Relaxed structures: P-3m1 MgCl2(0001) on P63/mmc InSe(0001)

9 cells of MgCl2(0001) on 7 of InSe(0001), with [1-210] along [5-4-10]; the film is strained by −1.8% and −1.8% in the plane and +2.6% along its normal. The learned potential PET-MAD placed the film on the substrate, for up to three pairs of terminations. DFT then relaxed up to 6 Å on each side of the interface, with the rest of the substrate held and the rest of the film rigid, and the same atoms of each slab alone.

The interface (72 Cl, 42 In, 36 Mg and 42 Se atoms), relaxed in r2SCAN+rVV10:
192
Lattice="-2.0128 10.4589 0 -8.0513 -6.9726 0 0 0 60.48" pbc="T T F"
Se -8.045 -4.643 7.148
Se -6.032 -1.156 7.148
Se -2.006 -1.156 7.148
Se -8.045 2.33 7.148
Se -4.019 2.33 7.148
Se -6.032 5.816 7.148
Se -2.006 5.816 7.148
In -8.045 -2.317 8.417
In -4.02 -2.317 8.417
In -6.033 1.17 8.417
In -2.007 1.17 8.417
In -8.045 4.656 8.417
In -4.02 4.656 8.417
In -2.007 8.142 8.417
In -8.051 -2.324 11.215
In -4.026 -2.324 11.215
In -6.038 1.162 11.215
In -2.013 1.162 11.215
In -8.051 4.648 11.215
In -4.026 4.648 11.215
In -2.013 8.135 11.215
Se -8.051 -4.648 12.483
Se -6.038 -1.162 12.483
Se -2.013 -1.162 12.483
Se -8.051 2.324 12.483
Se -4.026 2.324 12.483
Se -6.038 5.811 12.483
Se -2.013 5.811 12.483
Se -8.051 -2.324 15.612
Se -4.026 -2.324 15.612
Se -6.038 1.162 15.612
Se -2.013 1.162 15.612
Se -8.051 4.648 15.612
Se -4.026 4.648 15.612
Se -2.013 8.135 15.612
In -8.051 -4.648 16.879
In -6.038 -1.162 16.879
In -2.013 -1.162 16.879
In -8.051 2.324 16.879
In -4.026 2.324 16.879
In -6.038 5.811 16.879
In -2.013 5.811 16.879
In -8.051 -4.648 19.67
In -6.038 -1.162 19.67
In -2.013 -1.162 19.67
In -8.051 2.324 19.67
In -4.026 2.324 19.67
In -6.038 5.811 19.67
In -2.013 5.811 19.67
Se -8.051 -2.324 20.938
Se -4.026 -2.324 20.938
Se -6.038 1.162 20.938
Se -2.013 1.162 20.938
Se -8.051 4.648 20.938
Se -4.026 4.648 20.938
Se -2.013 8.135 20.938
Se -8.051 -4.648 24.067
Se -6.038 -1.162 24.067
Se -2.013 -1.162 24.067
Se -8.051 2.324 24.067
Se -4.026 2.324 24.067
Se -6.038 5.811 24.067
Se -2.013 5.811 24.067
In -8.052 -2.325 25.331
In -4.024 -2.325 25.328
In -6.039 1.163 25.326
In -2.012 1.162 25.333
In -8.052 4.65 25.331
In -4.027 4.65 25.328
In -2.015 8.133 25.328
In -8.054 -2.337 28.117
In -4.013 -2.332 28.109
In -6.042 1.161 28.106
In -2.011 1.16 28.121
In -8.056 4.65 28.117
In -4.034 4.654 28.109
In -2.025 8.12 28.11
Se -8.052 -4.654 29.396
Se -6.028 -1.169 29.356
Se -2.01 -1.165 29.386
Se -8.065 2.314 29.36
Se -4.032 2.333 29.366
Se -6.043 5.81 29.386
Se -2.016 5.797 29.381
Cl -5.993 -4.411 32.774
Cl -3.329 -2.095 32.781
Cl -6.682 -0.913 32.83
Cl -0.625 0.231 32.773
Cl -3.993 1.375 32.816
Cl -7.315 2.557 32.825
Cl -1.306 3.729 32.774
Cl -4.644 4.874 32.777
Cl -1.966 7.227 32.789
Mg -8.01 -4.799 34.159
Mg -5.332 -2.479 34.187
Mg -8.69 -1.31 34.193
Mg -2.639 -0.161 34.181
Mg -5.995 1.008 34.236
Mg -9.347 2.179 34.189
Mg -3.31 3.329 34.178
Mg -6.66 4.501 34.184
Mg -3.984 6.821 34.165
Cl -7.346 -2.873 35.575
Cl -4.646 -0.554 35.597
Cl -8.023 0.626 35.603
Cl -1.962 1.782 35.568
Cl -5.314 2.959 35.595
Cl -8.682 4.12 35.572
Cl -2.648 5.273 35.573
Cl -5.992 6.432 35.572
Cl -3.315 8.755 35.572
Cl -5.99 -4.415 38.689
Cl -3.307 -2.091 38.689
Cl -6.661 -0.928 38.689
Cl -0.623 0.234 38.689
Cl -3.978 1.396 38.689
Cl -7.332 2.558 38.689
Cl -1.294 3.72 38.689
Cl -4.649 4.882 38.689
Cl -1.965 7.206 38.689
Mg -8.003 -4.802 40.083
Mg -5.319 -2.478 40.083
Mg -8.674 -1.316 40.083
Mg -2.635 -0.154 40.083
Mg -5.99 1.008 40.083
Mg -9.345 2.17 40.083
Mg -3.306 3.332 40.083
Mg -6.661 4.494 40.083
Mg -3.977 6.819 40.083
Cl -7.331 -2.866 41.477
Cl -4.648 -0.542 41.477
Cl -8.002 0.62 41.477
Cl -1.964 1.782 41.477
Cl -5.319 2.944 41.477
Cl -8.673 4.107 41.477
Cl -2.635 5.269 41.477
Cl -5.99 6.431 41.477
Cl -3.306 8.755 41.477
Cl -5.99 -4.415 44.687
Cl -3.307 -2.091 44.687
Cl -6.661 -0.928 44.687
Cl -0.623 0.234 44.687
Cl -3.978 1.396 44.687
Cl -7.332 2.558 44.687
Cl -1.294 3.72 44.687
Cl -4.649 4.882 44.687
Cl -1.965 7.206 44.687
Mg -8.003 -4.802 46.081
Mg -5.319 -2.478 46.081
Mg -8.674 -1.316 46.081
Mg -2.635 -0.154 46.081
Mg -5.99 1.008 46.081
Mg -9.345 2.17 46.081
Mg -3.306 3.332 46.081
Mg -6.661 4.494 46.081
Mg -3.977 6.819 46.081
Cl -7.331 -2.866 47.475
Cl -4.648 -0.542 47.475
Cl -8.002 0.62 47.475
Cl -1.964 1.782 47.475
Cl -5.319 2.944 47.475
Cl -8.673 4.107 47.475
Cl -2.635 5.269 47.475
Cl -5.99 6.431 47.475
Cl -3.306 8.755 47.475
Cl -5.988 -4.413 50.588
Cl -3.304 -2.089 50.588
Cl -6.659 -0.927 50.588
Cl -0.62 0.235 50.588
Cl -3.975 1.397 50.588
Cl -7.329 2.559 50.588
Cl -1.291 3.721 50.588
Cl -4.646 4.883 50.588
Cl -1.962 7.208 50.588
Mg -8.001 -4.802 51.975
Mg -5.317 -2.478 51.975
Mg -8.672 -1.316 51.975
Mg -2.633 -0.154 51.975
Mg -5.988 1.008 51.975
Mg -9.343 2.17 51.975
Mg -3.304 3.332 51.975
Mg -6.659 4.495 51.975
Mg -3.975 6.819 51.975
Cl -7.328 -2.863 53.373
Cl -4.644 -0.539 53.373
Cl -7.999 0.623 53.373
Cl -1.961 1.785 53.373
Cl -5.316 2.947 53.373
Cl -8.67 4.109 53.373
Cl -2.632 5.271 53.373
Cl -5.986 6.433 53.373
Cl -3.303 8.758 53.373

The strained slab of P-3m1 MgCl2(0001) alone (72 Cl and 36 Mg atoms), relaxed in r2SCAN+rVV10:
108
Lattice="-2.0128 10.4589 0 -8.0513 -6.9726 0 0 0 33.6" pbc="T T F"
Cl -5.99 -4.422 6.517
Cl -3.308 -2.097 6.519
Cl -6.662 -0.935 6.52
Cl -0.626 0.226 6.515
Cl -3.98 1.391 6.519
Cl -7.335 2.552 6.518
Cl -1.295 3.712 6.516
Cl -4.65 4.876 6.519
Cl -1.964 7.197 6.517
Mg -8.005 -4.808 7.915
Mg -5.322 -2.483 7.919
Mg -8.676 -1.322 7.918
Mg -2.64 -0.157 7.918
Mg -5.994 1.006 7.918
Mg -9.348 2.165 7.918
Mg -3.309 3.329 7.918
Mg -6.663 4.488 7.918
Mg -3.98 6.814 7.915
Cl -7.333 -2.872 9.305
Cl -4.651 -0.544 9.307
Cl -8.006 0.614 9.307
Cl -1.966 1.779 9.305
Cl -5.318 2.94 9.305
Cl -8.675 4.101 9.306
Cl -2.637 5.266 9.305
Cl -5.99 6.425 9.305
Cl -3.309 8.752 9.306
Cl -5.985 -4.42 12.4
Cl -3.301 -2.096 12.4
Cl -6.656 -0.934 12.4
Cl -0.617 0.228 12.4
Cl -3.972 1.39 12.4
Cl -7.327 2.552 12.4
Cl -1.288 3.715 12.4
Cl -4.643 4.877 12.4
Cl -1.959 7.201 12.4
Mg -7.997 -4.808 13.794
Mg -5.314 -2.483 13.794
Mg -8.668 -1.321 13.794
Mg -2.63 -0.159 13.794
Mg -5.984 1.003 13.794
Mg -9.339 2.165 13.794
Mg -3.301 3.327 13.794
Mg -6.655 4.489 13.794
Mg -3.972 6.813 13.794
Cl -7.326 -2.871 15.188
Cl -4.642 -0.547 15.188
Cl -7.997 0.615 15.188
Cl -1.958 1.777 15.188
Cl -5.313 2.939 15.188
Cl -8.668 4.101 15.188
Cl -2.629 5.263 15.188
Cl -5.984 6.425 15.188
Cl -3.3 8.75 15.188
Cl -5.985 -4.42 18.398
Cl -3.301 -2.096 18.398
Cl -6.656 -0.934 18.398
Cl -0.617 0.228 18.398
Cl -3.972 1.39 18.398
Cl -7.327 2.552 18.398
Cl -1.288 3.715 18.398
Cl -4.643 4.877 18.398
Cl -1.959 7.201 18.398
Mg -7.997 -4.808 19.792
Mg -5.314 -2.483 19.792
Mg -8.668 -1.321 19.792
Mg -2.63 -0.159 19.792
Mg -5.984 1.003 19.792
Mg -9.339 2.165 19.792
Mg -3.301 3.327 19.792
Mg -6.655 4.489 19.792
Mg -3.972 6.813 19.792
Cl -7.326 -2.871 21.186
Cl -4.642 -0.547 21.186
Cl -7.997 0.615 21.186
Cl -1.958 1.777 21.186
Cl -5.313 2.939 21.186
Cl -8.668 4.101 21.186
Cl -2.629 5.263 21.186
Cl -5.984 6.425 21.186
Cl -3.3 8.75 21.186
Cl -5.982 -4.419 24.299
Cl -3.298 -2.095 24.299
Cl -6.653 -0.932 24.299
Cl -0.615 0.23 24.299
Cl -3.969 1.392 24.299
Cl -7.324 2.554 24.299
Cl -1.286 3.716 24.299
Cl -4.64 4.878 24.299
Cl -1.956 7.202 24.299
Mg -7.995 -4.808 25.686
Mg -5.311 -2.483 25.686
Mg -8.666 -1.321 25.686
Mg -2.628 -0.159 25.686
Mg -5.982 1.003 25.686
Mg -9.337 2.165 25.686
Mg -3.299 3.327 25.686
Mg -6.653 4.489 25.686
Mg -3.97 6.813 25.686
Cl -7.323 -2.869 27.085
Cl -4.639 -0.544 27.085
Cl -7.994 0.618 27.085
Cl -1.955 1.78 27.085
Cl -5.31 2.942 27.085
Cl -8.665 4.104 27.085
Cl -2.626 5.266 27.085
Cl -5.981 6.428 27.085
Cl -3.297 8.752 27.085
